Relaxed surfaces of Al2TiRh3 (C2/m)

Miller indices refer to the conventional cell with roughly a = 13.4 Å, b = 5.8 Å, c = 4.3 Å, beta = 103.4°. A slab's termination, or an adsorbate's site, needn't be the most stable one. Unless it was free, the lattice is the bulk crystal's, which may come from another functional.

A (100) slab (8 Al, 12 Rh and 4 Ti atoms), relaxed in RPBE with the first 8 atoms held:
24
Lattice="4.3901 0 0 0 5.9732 0 0 0 25.655" pbc="T T F"
Ti 4.055 0 11.745
Rh 1.867 1.504 11.747
Al 4.076 2.987 11.689
Rh 1.867 4.469 11.747
Al 1.715 0 13.908
Rh 3.91 1.515 13.908
Al 1.715 2.987 13.908
Rh 3.91 4.458 13.908
Al 4.1 0 7.31
Al 4.098 2.987 7.31
Rh 1.906 1.471 7.483
Rh 1.906 4.502 7.483
Ti 1.893 2.987 9.451
Al 1.886 0 9.554
Rh 4.088 1.485 9.584
Rh 4.088 4.489 9.584
Rh 1.707 1.511 16.046
Rh 1.707 4.462 16.046
Ti 3.901 0 16.133
Al 3.903 2.987 16.12
Rh 3.898 1.458 18.155
Rh 3.898 4.515 18.155
Ti 1.707 2.987 18.257
Al 1.703 0 18.375

A (100) slab with CO added as an adsorbate (16 Al, 1 C, 1 O, 24 Rh and 8 Ti atoms), relaxed in RPBE with the first 32 atoms held:
50
Lattice="4.3901 5.9732 0 -4.3901 5.9732 0 0 0 25.655" pbc="T T F"
Al -0.292 2.987 6.06
Al -0.29 5.973 6.06
Al 4.1 5.973 6.06
Al -0.292 8.96 6.06
Rh -2.484 4.502 6.233
Rh 1.906 4.502 6.233
Rh -2.484 7.444 6.233
Rh 1.906 7.444 6.233
Ti 1.893 2.987 8.201
Ti 1.893 8.96 8.201
Rh -0.302 1.485 8.334
Rh -0.302 4.489 8.334
Al -2.504 5.973 8.304
Al 1.886 5.973 8.304
Rh -0.302 7.458 8.334
Rh -0.302 10.462 8.334
Al -0.314 2.987 10.439
Al -0.314 8.96 10.439
Rh -2.524 4.469 10.497
Rh 1.867 4.469 10.497
Ti -0.335 5.973 10.495
Ti 4.055 5.973 10.495
Rh -2.524 7.477 10.497
Rh 1.867 7.477 10.497
Rh -0.48 1.515 12.658
Al 1.715 2.987 12.658
Rh -0.48 4.458 12.658
Al -2.675 5.973 12.658
Al 1.715 5.973 12.658
Rh -0.48 7.488 12.658
Al 1.715 8.96 12.658
Rh -0.48 10.431 12.658
Rh -2.641 4.467 14.818
Rh 1.655 4.468 14.819
Rh -2.697 7.493 14.795
Rh 1.711 7.493 14.794
Al -0.491 8.971 14.848
Al -0.491 2.981 14.869
Ti -0.492 5.99 14.853
Ti 3.898 5.972 14.87
Rh -0.5 1.441 16.898
Rh -0.5 7.436 16.87
Rh -0.499 10.472 16.885
Ti 1.743 2.934 17.027
Ti 1.652 8.908 17.027
Rh -0.5 4.428 17.101
Al -2.706 5.975 17.081
Al 1.706 5.977 17.075
C -0.492 4.046 18.949
O -0.489 3.895 20.105

A (100) slab with CO added as an adsorbate (16 Al, 1 C, 1 O, 24 Rh and 8 Ti atoms), relaxed in RPBE with the first 32 atoms held:
50
Lattice="4.3901 5.9732 0 -4.3901 5.9732 0 0 0 25.655" pbc="T T F"
Al -2.688 5.973 6.03
Al 1.703 5.973 6.03
Ti 1.707 2.987 6.148
Ti 1.707 8.96 6.148
Rh -0.492 1.458 6.25
Rh -0.492 4.515 6.25
Rh -0.492 7.431 6.25
Rh -0.492 10.488 6.25
Al -0.487 2.987 8.285
Ti -0.489 5.973 8.272
Ti 3.901 5.973 8.272
Al -0.487 8.96 8.285
Rh -2.684 4.462 8.359
Rh 1.707 4.462 8.359
Rh -2.684 7.484 8.359
Rh 1.707 7.484 8.359
Rh -0.48 1.515 10.497
Al 1.715 2.987 10.497
Rh -0.48 4.458 10.497
Al -2.675 5.973 10.497
Al 1.715 5.973 10.497
Rh -0.48 7.488 10.497
Al 1.715 8.96 10.497
Rh -0.48 10.431 10.497
Al -0.314 2.987 12.716
Rh -2.524 4.469 12.658
Rh 1.867 4.469 12.658
Ti -0.335 5.973 12.66
Ti 4.055 5.973 12.66
Rh -2.524 7.477 12.658
Rh 1.867 7.477 12.658
Al -0.314 8.96 12.716
Rh -0.246 1.493 14.848
Rh -0.301 4.49 14.823
Al 1.89 5.987 14.844
Rh -0.353 7.465 14.847
Rh -0.293 10.463 14.822
Ti 1.897 3.022 14.918
Al -2.498 5.964 14.859
Ti 1.897 8.956 14.948
Rh -2.48 4.467 16.933
Rh 1.91 4.487 16.915
Rh 1.909 7.433 16.916
Al -0.314 2.987 17.07
Al -0.253 5.958 17.065
Al 4.069 5.954 17.06
Rh -2.483 7.414 17.133
Al -0.263 8.959 17.073
C -2.486 7.368 19.016
O -2.484 7.365 20.176

A (100) slab with CO added as an adsorbate (16 Al, 1 C, 1 O, 24 Rh and 8 Ti atoms), relaxed in RPBE with the first 32 atoms held:
50
Lattice="4.3901 5.9732 0 -4.3901 5.9732 0 0 0 25.655" pbc="T T F"
Al -0.292 2.987 6.06
Al -0.29 5.973 6.06
Al 4.1 5.973 6.06
Al -0.292 8.96 6.06
Rh -2.484 4.502 6.233
Rh 1.906 4.502 6.233
Rh -2.484 7.444 6.233
Rh 1.906 7.444 6.233
Ti 1.893 2.987 8.201
Ti 1.893 8.96 8.201
Rh -0.302 1.485 8.334
Rh -0.302 4.489 8.334
Al -2.504 5.973 8.304
Al 1.886 5.973 8.304
Rh -0.302 7.458 8.334
Rh -0.302 10.462 8.334
Al -0.314 2.987 10.439
Al -0.314 8.96 10.439
Rh -2.524 4.469 10.497
Rh 1.867 4.469 10.497
Ti -0.335 5.973 10.495
Ti 4.055 5.973 10.495
Rh -2.524 7.477 10.497
Rh 1.867 7.477 10.497
Rh -0.48 1.515 12.658
Al 1.715 2.987 12.658
Rh -0.48 4.458 12.658
Al -2.675 5.973 12.658
Al 1.715 5.973 12.658
Rh -0.48 7.488 12.658
Al 1.715 8.96 12.658
Rh -0.48 10.431 12.658
Rh -2.663 4.462 14.799
Rh 1.669 4.464 14.8
Rh -2.721 7.483 14.8
Rh 1.727 7.484 14.799
Al -0.493 2.987 14.858
Ti -0.494 5.993 14.85
Ti 3.896 5.954 14.85
Al -0.494 8.96 14.852
Rh -0.503 7.417 16.871
Rh -0.503 10.503 16.871
Rh -0.504 1.571 16.979
Rh -0.504 4.403 16.979
Ti 1.621 8.96 17.05
Ti 1.76 2.987 17.051
Al -2.697 5.972 17.087
Al 1.693 5.974 17.087
C -0.507 2.987 18.54
O -0.524 2.987 19.728
